Relaxed point defects in IrSbSe (P213)

Each is one defect in a periodic cell, named by the atoms that it adds and removes. Nearby atoms may have rearranged, and its site needn't be the most stable one. Unless it was free, the lattice is the bulk crystal's, which may come from another functional.

One interstitial He atom (HeIr4Sb4Se4), relaxed in r2SCAN with the lattice free:
13
Lattice="6.284 -0.0457 0.0458 -0.0457 6.284 -0.0458 6.284 6.1926 6.284" pbc="T T T"
Ir 3.076 3.235 0.092
Ir 6.25 0.099 0.158
Sb 3.746 5.693 0.782
Se 5.489 2.392 0.897
He 4.959 4.48 1.995
Se 7.047 5.578 2.525
Sb 8.598 8.691 2.492
Ir 9.34 6.317 3.286
Ir 6.249 9.428 3.285
Sb 5.456 7.079 4.023
Se 10.099 10.189 4.084
Se 8.579 7.098 5.616
Sb 6.987 10.221 5.634
